Relaxed structures from a DFT study of O at the coincidence interface of Ir(111) with Ta-terminated WC-type TaN(0001)

They can include metastable forms and reference structures, such as a clean host or a free molecule. Learned potentials proposed many of the starting structures, and made any amorphous part.

A slab (Ir96N39Ta52, net moment 0.3 μB), relaxed in r2SCAN with the first 42 atoms held:
187
Lattice="10.8748 0 0 -5.4374 9.4178 0 0 0 34.94" pbc="T T F"
N 0.794 2.904 13.614
N 3.691 3.576 13.62
N -1.304 5.081 13.62
N 1.628 5.771 13.597
N 4.528 6.481 13.614
N -0.437 7.926 13.614
N 2.497 8.654 13.62
N 2.89 0.687 13.651
N 5.841 1.395 13.658
N 8.748 2.189 13.658
N 6.608 4.309 13.658
N -3.405 7.219 13.651
N 5.399 9.405 13.651
Ta 4.644 0.145 15.103
Ta 7.623 0.894 15.105
Ta -0.446 1.777 15.103
Ta 2.394 2.377 15.102
Ta 5.282 3.017 15.105
Ta 8.292 3.983 15.105
Ta 0.354 4.648 15.075
Ta 3.237 5.228 15.075
Ta 6.123 5.971 15.103
Ta -1.693 6.804 15.102
Ta 1.293 7.435 15.075
Ta 4.184 8.131 15.102
Ta -3.809 8.91 15.086
Ir 1.628 5.771 17.238
Ir 1.616 1.017 17.322
Ir 0.355 3.316 17.318
Ir 3.124 3.526 17.295
Ir -1.064 5.597 17.295
Ir 4.391 5.895 17.318
Ir 0.139 8.101 17.318
Ir 5.751 8.137 17.322
Ir -2.483 8.158 17.322
Ir 2.824 8.189 17.295
Ir 9.727 0.962 17.374
Ir 4.289 1.16 17.374
Ir 7.18 5.771 17.374
Ir 6.96 1.103 17.509
Ir 8.442 3.304 17.509
Ir 5.795 3.487 17.509
N 2.007 4.242 5.686
Ta 0.207 4.382 6.433
Ta 3.542 5.201 6.429
Ta 4.556 0.208 6.521
Ta 7.469 0.895 6.53
Ta -0.521 1.584 6.511
Ta 2.487 2.318 6.455
Ta 5.473 3.097 6.506
Ta 8.314 3.785 6.513
Ta 6.29 6.007 6.513
Ta -1.724 6.717 6.513
Ta 1.155 7.609 6.482
Ta 4.14 8.158 6.52
Ta -3.819 8.906 6.509
N 2.878 0.701 7.959
N 5.817 1.416 7.986
N 8.731 2.126 7.985
N 0.744 2.856 7.958
N 3.771 3.612 7.959
N 6.666 4.311 7.983
N -1.325 5.037 7.98
N 4.591 6.502 7.981
N -3.38 7.219 7.979
N -0.464 7.968 7.977
N 2.442 8.673 7.983
N 5.387 9.371 7.981
Ta 2.459 2.406 9.333
Ta 0.358 4.555 9.332
Ta 3.322 5.286 9.332
Ta 4.549 0.225 9.369
Ta 7.484 0.941 9.378
Ta -0.466 1.654 9.364
Ta 5.4 3.109 9.365
Ta 8.318 3.834 9.37
Ta 6.239 6.012 9.367
Ta -1.706 6.734 9.36
Ta 1.199 7.485 9.354
Ta 4.13 8.17 9.364
Ta -3.809 8.909 9.366
N 2.881 0.702 10.797
N 5.813 1.421 10.807
N 8.74 2.151 10.807
N 0.79 2.87 10.778
N 3.722 3.59 10.779
N 6.644 4.317 10.805
N -1.31 5.046 10.792
N 1.628 5.771 10.77
N 4.563 6.494 10.791
N -3.392 7.22 10.801
N -0.469 7.951 10.795
N 2.472 8.676 10.799
N 5.395 9.392 10.802
Ta 4.563 0.21 12.235
Ta 7.495 0.944 12.243
Ta -0.46 1.676 12.233
Ta 2.465 2.385 12.221
Ta 5.389 3.103 12.238
Ta 8.313 3.846 12.24
Ta 0.374 4.572 12.202
Ta 3.293 5.283 12.202
Ta 6.219 6.008 12.234
Ta -1.725 6.739 12.23
Ta 1.217 7.456 12.209
Ta 4.144 8.189 12.231
Ta -3.809 8.911 12.235
Ir 0.256 0.257 19.609
Ir 2.977 0.299 19.609
Ir 8.369 0.262 19.647
Ir 1.656 2.651 19.619
Ir 4.362 2.688 19.647
Ir -2.409 4.945 19.648
Ir 0.295 4.965 19.613
Ir 2.992 5.02 19.614
Ir -3.785 7.34 19.609
Ir -1.087 7.307 19.62
Ir 1.597 7.329 19.614
Ir 4.317 7.356 19.619
Ir 5.65 0.263 19.651
Ir -1.049 2.59 19.651
Ir 7.066 2.631 19.712
Ir 5.721 5.042 19.651
Ir 0.289 1.833 21.84
Ir 2.995 1.851 21.842
Ir -1.069 4.182 21.846
Ir 1.645 4.199 21.836
Ir 4.355 4.228 21.846
Ir -2.447 6.549 21.842
Ir 0.261 6.543 21.836
Ir 2.983 6.569 21.836
Ir 5.71 6.578 21.839
Ir -3.808 8.91 21.831
Ir -1.111 8.901 21.84
Ir 1.603 8.902 21.846
Ir 4.342 8.912 21.843
Ir 5.696 1.848 21.861
Ir 8.432 1.835 21.861
Ir 7.074 4.211 21.861
Ir 1.631 1.061 24.075
Ir 4.345 1.056 24.072
Ir 7.065 1.058 24.069
Ir 9.792 1.062 24.072
Ir 0.275 3.416 24.067
Ir 2.99 3.416 24.066
Ir 5.705 3.42 24.069
Ir 8.43 3.416 24.068
Ir -1.09 5.769 24.066
Ir 1.629 5.771 24.057
Ir 4.345 5.776 24.068
Ir 7.063 5.776 24.071
Ir -2.451 8.124 24.076
Ir 0.267 8.121 24.067
Ir 2.987 8.127 24.066
Ir 5.707 8.128 24.075
Ir 0.272 0.278 26.282
Ir 2.989 0.275 26.281
Ir 5.707 0.275 26.278
Ir 8.427 0.277 26.277
Ir -1.087 2.632 26.278
Ir 1.633 2.632 26.279
Ir 4.348 2.631 26.276
Ir 7.067 2.632 26.276
Ir -2.449 4.987 26.276
Ir 0.272 4.985 26.276
Ir 2.989 4.988 26.276
Ir 5.706 4.988 26.278
Ir -3.809 7.341 26.282
Ir -1.09 7.337 26.279
Ir 1.628 7.339 26.276
Ir 4.346 7.343 26.279
Ir 5.708 1.846 28.448
Ir 8.428 1.847 28.448
Ir -1.088 4.2 28.448
Ir 1.633 4.201 28.448
Ir 4.351 4.202 28.448
Ir 7.068 4.202 28.448
Ir 0.27 6.554 28.448
Ir 2.989 6.557 28.448
Ir 1.629 8.911 28.448
Ir 0.272 1.848 28.451
Ir 2.992 1.845 28.452
Ir -2.45 6.555 28.451
Ir 5.707 6.556 28.451
Ir -3.807 8.91 28.453
Ir -1.088 8.908 28.451
Ir 4.349 8.913 28.452

A slab (Ir96N39OTa52, net moment 3.4 μB), relaxed in r2SCAN with the first 42 atoms held:
188
Lattice="10.8748 0 0 -5.4374 9.4178 0 0 0 34.94" pbc="T T F"
N 0.794 2.904 13.614
N 3.691 3.576 13.62
N -1.304 5.081 13.62
N 1.628 5.771 13.597
N 4.528 6.481 13.614
N -0.437 7.926 13.614
N 2.497 8.654 13.62
N 2.89 0.687 13.651
N 5.841 1.395 13.658
N 8.748 2.189 13.658
N 6.608 4.309 13.658
N -3.405 7.219 13.651
N 5.399 9.405 13.651
Ta 4.644 0.145 15.103
Ta 7.623 0.894 15.105
Ta -0.446 1.777 15.103
Ta 2.394 2.377 15.102
Ta 5.282 3.017 15.105
Ta 8.292 3.983 15.105
Ta 0.354 4.648 15.075
Ta 3.237 5.228 15.075
Ta 6.123 5.971 15.103
Ta -1.693 6.804 15.102
Ta 1.293 7.435 15.075
Ta 4.184 8.131 15.102
Ta -3.809 8.91 15.086
Ir 1.628 5.771 17.238
Ir 1.616 1.017 17.322
Ir 0.355 3.316 17.318
Ir 3.124 3.526 17.295
Ir -1.064 5.597 17.295
Ir 4.391 5.895 17.318
Ir 0.139 8.101 17.318
Ir 5.751 8.137 17.322
Ir -2.483 8.158 17.322
Ir 2.824 8.189 17.295
Ir 9.727 0.962 17.374
Ir 4.289 1.16 17.374
Ir 7.18 5.771 17.374
Ir 6.96 1.103 17.509
Ir 8.442 3.304 17.509
Ir 5.795 3.487 17.509
O 7.067 2.629 5.618
Ta 4.523 0.175 6.519
Ta 7.507 0.813 6.462
Ta -0.411 1.656 6.519
Ta 2.472 2.37 6.513
Ta 5.271 3.158 6.462
Ta 8.414 3.925 6.462
Ta 0.379 4.55 6.504
Ta 3.31 5.299 6.504
Ta 6.211 6.061 6.519
Ta -1.74 6.741 6.514
Ta 1.195 7.461 6.504
Ta 4.152 8.202 6.513
Ta -3.809 8.91 6.522
N 2.878 0.693 7.982
N 5.794 1.399 7.953
N 8.767 2.145 7.953
N 0.803 2.872 7.973
N 3.714 3.597 7.967
N 6.635 4.348 7.954
N -1.297 5.051 7.967
N 1.628 5.77 7.962
N 4.551 6.505 7.973
N -3.395 7.227 7.982
N -0.47 7.934 7.973
N 2.468 8.662 7.968
N 5.401 9.392 7.982
Ta 7.485 0.945 9.342
Ta 5.396 3.111 9.342
Ta 8.316 3.838 9.342
Ta 4.557 0.213 9.364
Ta -0.461 1.668 9.364
Ta 2.466 2.389 9.365
Ta 0.375 4.565 9.355
Ta 3.298 5.288 9.355
Ta 6.225 6.013 9.364
Ta -1.719 6.736 9.366
Ta 1.211 7.458 9.355
Ta 4.138 8.187 9.366
Ta -3.809 8.91 9.375
N 2.887 0.697 10.804
N 5.819 1.424 10.786
N 8.734 2.155 10.786
N 0.792 2.873 10.791
N 3.724 3.59 10.787
N 6.643 4.315 10.786
N -1.308 5.046 10.788
N 1.628 5.77 10.778
N 4.555 6.495 10.791
N -3.395 7.217 10.804
N -0.463 7.943 10.791
N 2.469 8.676 10.788
N 5.393 9.397 10.804
Ta 4.567 0.21 12.232
Ta 7.494 0.945 12.23
Ta -0.462 1.678 12.232
Ta 2.467 2.384 12.229
Ta 5.391 3.104 12.23
Ta 8.312 3.845 12.23
Ta 0.369 4.569 12.214
Ta 3.298 5.281 12.214
Ta 6.218 6.006 12.233
Ta -1.724 6.737 12.229
Ta 1.217 7.462 12.214
Ta 4.141 8.19 12.229
Ta -3.809 8.91 12.239
Ir 0.256 0.257 19.609
Ir 2.977 0.299 19.609
Ir 8.369 0.262 19.648
Ir 1.657 2.651 19.619
Ir 4.362 2.688 19.647
Ir -2.409 4.945 19.648
Ir 0.295 4.965 19.613
Ir 2.992 5.02 19.614
Ir -3.785 7.34 19.609
Ir -1.087 7.307 19.62
Ir 1.597 7.329 19.614
Ir 4.317 7.356 19.619
Ir 5.65 0.263 19.651
Ir -1.049 2.591 19.651
Ir 7.066 2.631 19.712
Ir 5.721 5.043 19.651
Ir 0.289 1.833 21.84
Ir 2.995 1.851 21.842
Ir -1.069 4.182 21.846
Ir 1.645 4.199 21.836
Ir 4.355 4.228 21.846
Ir -2.447 6.549 21.842
Ir 0.261 6.543 21.836
Ir 2.983 6.57 21.836
Ir 5.71 6.578 21.84
Ir -3.808 8.91 21.831
Ir -1.111 8.901 21.84
Ir 1.603 8.902 21.846
Ir 4.342 8.912 21.843
Ir 5.696 1.848 21.861
Ir 8.432 1.835 21.861
Ir 7.074 4.211 21.861
Ir 1.631 1.061 24.075
Ir 4.345 1.056 24.072
Ir 7.065 1.058 24.069
Ir 9.792 1.062 24.072
Ir 0.275 3.416 24.067
Ir 2.99 3.416 24.066
Ir 5.705 3.42 24.069
Ir 8.43 3.416 24.068
Ir -1.09 5.769 24.066
Ir 1.629 5.771 24.057
Ir 4.345 5.776 24.068
Ir 7.063 5.776 24.071
Ir -2.451 8.124 24.076
Ir 0.267 8.121 24.067
Ir 2.987 8.127 24.066
Ir 5.707 8.128 24.075
Ir 0.273 0.278 26.282
Ir 2.989 0.275 26.281
Ir 5.707 0.275 26.278
Ir 8.427 0.277 26.277
Ir -1.087 2.632 26.278
Ir 1.633 2.632 26.279
Ir 4.348 2.631 26.276
Ir 7.067 2.632 26.276
Ir -2.449 4.987 26.276
Ir 0.272 4.985 26.276
Ir 2.989 4.988 26.276
Ir 5.706 4.988 26.278
Ir -3.809 7.341 26.282
Ir -1.09 7.338 26.279
Ir 1.628 7.339 26.276
Ir 4.346 7.343 26.279
Ir 5.708 1.846 28.449
Ir 8.428 1.847 28.448
Ir -1.088 4.2 28.448
Ir 1.633 4.201 28.448
Ir 4.351 4.202 28.448
Ir 7.068 4.202 28.448
Ir 0.27 6.554 28.448
Ir 2.989 6.557 28.448
Ir 1.629 8.911 28.448
Ir 0.272 1.848 28.451
Ir 2.992 1.845 28.452
Ir -2.45 6.555 28.451
Ir 5.707 6.556 28.451
Ir -3.807 8.91 28.453
Ir -1.088 8.908 28.451
Ir 4.349 8.913 28.452

A slab (Ir96N39OTa52, net moment 3.9 μB), relaxed in r2SCAN with the first 42 atoms held:
188
Lattice="10.8748 0 0 -5.4374 9.4178 0 0 0 34.94" pbc="T T F"
N 0.794 2.904 13.614
N 3.691 3.576 13.62
N -1.304 5.081 13.62
N 1.628 5.771 13.597
N 4.528 6.481 13.614
N -0.437 7.926 13.614
N 2.497 8.654 13.62
N 2.89 0.687 13.651
N 5.841 1.395 13.658
N 8.748 2.189 13.658
N 6.608 4.309 13.658
N -3.405 7.219 13.651
N 5.399 9.405 13.651
Ta 4.644 0.145 15.103
Ta 7.623 0.894 15.105
Ta -0.446 1.777 15.103
Ta 2.394 2.377 15.102
Ta 5.282 3.017 15.105
Ta 8.292 3.983 15.105
Ta 0.354 4.648 15.075
Ta 3.237 5.228 15.075
Ta 6.123 5.971 15.103
Ta -1.693 6.804 15.102
Ta 1.293 7.435 15.075
Ta 4.184 8.131 15.102
Ta -3.809 8.91 15.086
Ir 1.628 5.771 17.238
Ir 1.616 1.017 17.322
Ir 0.355 3.316 17.318
Ir 3.124 3.526 17.295
Ir -1.064 5.597 17.295
Ir 4.391 5.895 17.318
Ir 0.139 8.101 17.318
Ir 5.751 8.137 17.322
Ir -2.483 8.158 17.322
Ir 2.824 8.189 17.295
Ir 9.727 0.962 17.374
Ir 4.289 1.16 17.374
Ir 7.18 5.771 17.374
Ir 6.96 1.103 17.509
Ir 8.442 3.304 17.509
Ir 5.795 3.487 17.509
Ta 4.556 0.216 6.505
Ta 7.484 0.942 6.506
Ta -0.464 1.665 6.505
Ta 2.465 2.388 6.504
Ta 5.393 3.113 6.506
Ta 8.319 3.838 6.506
Ta 0.372 4.562 6.5
Ta 3.302 5.287 6.5
Ta 6.229 6.012 6.505
Ta -1.72 6.736 6.504
Ta 1.209 7.462 6.5
Ta 4.138 8.186 6.504
Ta -3.809 8.91 6.507
N 2.883 0.697 7.97
N 5.812 1.423 7.97
N 8.739 2.149 7.97
N 0.792 2.872 7.966
N 3.72 3.595 7.966
N 6.646 4.321 7.97
N -1.302 5.046 7.966
N 1.628 5.77 7.961
N 4.557 6.495 7.966
N -3.393 7.22 7.97
N -0.464 7.944 7.966
N 2.466 8.67 7.966
N 5.394 9.394 7.97
Ta 4.557 0.215 9.36
Ta 7.486 0.942 9.361
Ta -0.463 1.667 9.36
Ta 2.465 2.388 9.357
Ta 5.393 3.112 9.361
Ta 8.318 3.84 9.361
Ta 0.372 4.564 9.351
Ta 3.301 5.286 9.351
Ta 6.227 6.012 9.36
Ta -1.72 6.737 9.357
Ta 1.211 7.462 9.351
Ta 4.139 8.187 9.357
Ta -3.809 8.91 9.362
N 2.886 0.696 10.799
N 5.815 1.421 10.8
N 8.738 2.153 10.799
N 0.792 2.873 10.789
N 3.721 3.59 10.789
N 6.643 4.319 10.8
N -1.307 5.048 10.789
N 1.628 5.771 10.778
N 4.555 6.495 10.789
N -3.395 7.218 10.799
N -0.463 7.943 10.789
N 2.47 8.673 10.789
N 5.394 9.397 10.799
Ta 4.565 0.209 12.232
Ta 7.494 0.944 12.236
Ta -0.461 1.677 12.232
Ta 2.466 2.384 12.226
Ta 5.391 3.104 12.236
Ta 8.312 3.846 12.236
Ta 0.37 4.569 12.212
Ta 3.297 5.282 12.212
Ta 6.218 6.008 12.232
Ta -1.724 6.738 12.226
Ta 1.217 7.46 12.212
Ta 4.142 8.189 12.226
Ta -3.809 8.91 12.234
Ir 0.256 0.256 19.608
Ir 2.977 0.298 19.609
Ir 5.65 0.263 19.649
Ir 8.37 0.262 19.647
Ir 1.656 2.649 19.619
Ir 4.363 2.691 19.648
Ir -2.409 4.944 19.647
Ir 0.297 4.963 19.612
Ir 2.995 5.018 19.617
Ir -3.785 7.339 19.608
Ir -1.087 7.306 19.618
Ir 1.597 7.327 19.613
Ir 4.317 7.356 19.619
Ir -1.048 2.59 19.65
Ir 7.067 2.629 19.712
Ir 5.719 5.04 19.653
Ir 0.288 1.832 21.84
Ir 2.991 1.845 21.841
Ir -1.069 4.181 21.847
Ir 1.638 4.197 21.835
Ir 4.354 4.227 21.844
Ir -2.447 6.549 21.84
Ir 0.261 6.543 21.834
Ir 2.981 6.574 21.835
Ir 5.711 6.583 21.839
Ir -3.807 8.909 21.832
Ir -1.11 8.899 21.838
Ir 1.603 8.901 21.846
Ir 4.342 8.913 21.843
Ir 5.7 1.841 21.86
Ir 8.433 1.834 21.861
Ir 7.081 4.208 21.86
Ir 2.999 3.42 24.049
Ir 1.634 1.063 24.083
Ir 4.345 1.058 24.071
Ir 7.063 1.061 24.076
Ir 9.793 1.06 24.066
Ir 0.28 3.414 24.075
Ir 5.697 3.424 24.052
Ir 8.427 3.416 24.076
Ir -1.089 5.767 24.065
Ir 1.632 5.768 24.056
Ir 4.346 5.766 24.051
Ir 7.061 5.774 24.071
Ir -2.451 8.123 24.074
Ir 0.268 8.12 24.066
Ir 2.99 8.122 24.074
Ir 5.707 8.124 24.083
Ir 0.269 0.278 26.272
Ir 2.989 0.276 26.28
Ir 5.709 0.276 26.276
Ir 8.431 0.278 26.266
Ir -1.086 2.627 26.268
Ir 1.617 2.622 26.297
Ir 4.349 2.633 26.268
Ir 7.083 2.621 26.293
Ir -2.449 4.982 26.274
Ir 0.274 4.982 26.274
Ir 2.992 4.985 26.267
Ir 5.704 4.985 26.269
Ir -3.81 7.341 26.28
Ir -1.089 7.337 26.269
Ir 1.631 7.337 26.274
Ir 4.348 7.359 26.295
Ir 2.99 1.845 28.446
Ir 5.712 1.848 28.443
Ir 1.633 4.196 28.442
Ir 4.351 4.201 28.44
Ir 7.068 4.197 28.443
Ir -1.087 4.25 28.443
Ir 0.277 6.551 28.447
Ir 2.994 6.559 28.442
Ir 5.705 6.557 28.445
Ir -3.76 8.883 28.448
Ir 1.587 8.885 28.443
Ir 0.3 1.861 28.521
Ir 8.401 1.863 28.518
Ir -2.454 6.55 28.45
Ir -1.086 8.913 28.451
Ir 4.351 8.88 28.522
O 9.787 1.063 29.783

A slab (Ir96N39OTa52, net moment 4 μB), relaxed in r2SCAN with the first 42 atoms held:
188
Lattice="10.8748 0 0 -5.4374 9.4178 0 0 0 34.94" pbc="T T F"
N 0.794 2.904 13.614
N 3.691 3.576 13.62
N -1.304 5.081 13.62
N 1.628 5.771 13.597
N 4.528 6.481 13.614
N -0.437 7.926 13.614
N 2.497 8.654 13.62
N 2.89 0.687 13.651
N 5.841 1.395 13.658
N 8.748 2.189 13.658
N 6.608 4.309 13.658
N -3.405 7.219 13.651
N 5.399 9.405 13.651
Ta 4.644 0.145 15.103
Ta 7.623 0.894 15.105
Ta -0.446 1.777 15.103
Ta 2.394 2.377 15.102
Ta 5.282 3.017 15.105
Ta 8.292 3.983 15.105
Ta 0.354 4.648 15.075
Ta 3.237 5.228 15.075
Ta 6.123 5.971 15.103
Ta -1.693 6.804 15.102
Ta 1.293 7.435 15.075
Ta 4.184 8.131 15.102
Ta -3.809 8.91 15.086
Ir 1.628 5.771 17.238
Ir 1.616 1.017 17.322
Ir 0.355 3.316 17.318
Ir 3.124 3.526 17.295
Ir -1.064 5.597 17.295
Ir 4.391 5.895 17.318
Ir 0.139 8.101 17.318
Ir 5.751 8.137 17.322
Ir -2.483 8.158 17.322
Ir 2.824 8.189 17.295
Ir 9.727 0.962 17.374
Ir 4.289 1.16 17.374
Ir 7.18 5.771 17.374
Ir 6.96 1.103 17.509
Ir 8.442 3.304 17.509
Ir 5.795 3.487 17.509
Ta 4.556 0.216 6.506
Ta 7.484 0.942 6.506
Ta -0.464 1.665 6.505
Ta 2.465 2.388 6.504
Ta 5.393 3.113 6.506
Ta 8.319 3.838 6.506
Ta 0.372 4.562 6.5
Ta 3.302 5.287 6.5
Ta 6.229 6.012 6.506
Ta -1.72 6.736 6.504
Ta 1.209 7.462 6.5
Ta 4.138 8.186 6.504
Ta -3.81 8.909 6.507
N 2.883 0.697 7.97
N 5.811 1.423 7.971
N 8.739 2.149 7.97
N 0.792 2.872 7.966
N 3.72 3.595 7.966
N 6.646 4.321 7.971
N -1.302 5.046 7.966
N 1.628 5.77 7.961
N 4.557 6.495 7.966
N -3.393 7.22 7.97
N -0.464 7.944 7.966
N 2.466 8.67 7.966
N 5.394 9.394 7.97
Ta 4.557 0.215 9.36
Ta 7.486 0.942 9.361
Ta -0.463 1.667 9.36
Ta 2.465 2.388 9.357
Ta 5.393 3.112 9.361
Ta 8.318 3.84 9.361
Ta 0.372 4.564 9.351
Ta 3.301 5.286 9.351
Ta 6.227 6.012 9.36
Ta -1.72 6.737 9.357
Ta 1.211 7.462 9.351
Ta 4.139 8.187 9.357
Ta -3.809 8.91 9.362
N 2.886 0.696 10.799
N 5.815 1.421 10.8
N 8.738 2.153 10.799
N 0.792 2.873 10.789
N 3.721 3.59 10.789
N 6.643 4.319 10.8
N -1.307 5.048 10.789
N 1.628 5.771 10.778
N 4.556 6.495 10.789
N -3.395 7.218 10.799
N -0.463 7.943 10.789
N 2.47 8.673 10.789
N 5.394 9.397 10.799
Ta 4.565 0.209 12.232
Ta 7.494 0.944 12.236
Ta -0.461 1.677 12.232
Ta 2.466 2.384 12.226
Ta 5.391 3.104 12.236
Ta 8.312 3.846 12.236
Ta 0.37 4.569 12.212
Ta 3.297 5.282 12.212
Ta 6.218 6.008 12.232
Ta -1.723 6.738 12.226
Ta 1.217 7.461 12.212
Ta 4.142 8.189 12.226
Ta -3.809 8.91 12.234
Ir 0.258 0.258 19.61
Ir 2.978 0.3 19.609
Ir 8.369 0.264 19.649
Ir 1.658 2.653 19.617
Ir 4.364 2.689 19.647
Ir -2.408 4.947 19.648
Ir 0.297 4.966 19.612
Ir 2.993 5.021 19.612
Ir -3.783 7.341 19.606
Ir -1.087 7.308 19.62
Ir 1.597 7.331 19.614
Ir 4.318 7.357 19.62
Ir 5.652 0.265 19.652
Ir -1.048 2.592 19.651
Ir 7.068 2.632 19.714
Ir 5.723 5.044 19.651
Ir 0.291 1.835 21.838
Ir 2.995 1.854 21.84
Ir -1.067 4.185 21.844
Ir 1.646 4.202 21.834
Ir 4.356 4.232 21.844
Ir 0.263 6.545 21.834
Ir -2.446 6.552 21.842
Ir 2.985 6.571 21.834
Ir 5.712 6.581 21.839
Ir -3.807 8.912 21.831
Ir -1.111 8.901 21.838
Ir 1.604 8.903 21.848
Ir 4.347 8.913 21.841
Ir 8.434 1.838 21.863
Ir 5.696 1.851 21.863
Ir 7.075 4.217 21.859
Ir 1.634 1.064 24.075
Ir 4.347 1.06 24.07
Ir 7.068 1.062 24.077
Ir 9.795 1.066 24.07
Ir 0.275 3.418 24.066
Ir 2.994 3.418 24.064
Ir 5.706 3.422 24.067
Ir 8.433 3.418 24.067
Ir -1.088 5.772 24.066
Ir 1.63 5.776 24.055
Ir 4.347 5.779 24.068
Ir 7.065 5.773 24.071
Ir -2.444 8.13 24.075
Ir 0.27 8.123 24.066
Ir 2.988 8.13 24.064
Ir 5.704 8.134 24.075
Ir -3.806 7.345 26.238
Ir 0.284 0.273 26.293
Ir 2.983 0.27 26.292
Ir 5.704 0.275 26.266
Ir 8.435 0.277 26.265
Ir -1.083 2.636 26.276
Ir 1.635 2.635 26.269
Ir 4.349 2.635 26.276
Ir 7.068 2.642 26.264
Ir -2.449 5.002 26.287
Ir 0.274 4.989 26.267
Ir 2.991 4.991 26.267
Ir 5.712 5.004 26.289
Ir -1.099 7.338 26.289
Ir 1.632 7.341 26.275
Ir 4.36 7.342 26.289
Ir 5.712 1.849 28.442
Ir 0.276 1.857 28.448
Ir 2.992 1.855 28.448
Ir 8.428 1.851 28.442
Ir -1.078 4.203 28.444
Ir 1.636 4.205 28.446
Ir 4.349 4.205 28.445
Ir 7.071 4.161 28.44
Ir 0.276 6.552 28.444
Ir 2.989 6.559 28.444
Ir -1.046 8.933 28.442
Ir 1.633 8.916 28.441
Ir 4.313 8.941 28.444
Ir -2.417 6.54 28.522
Ir 5.677 6.543 28.523
Ir -3.803 8.949 28.523
O -3.808 7.343 29.771
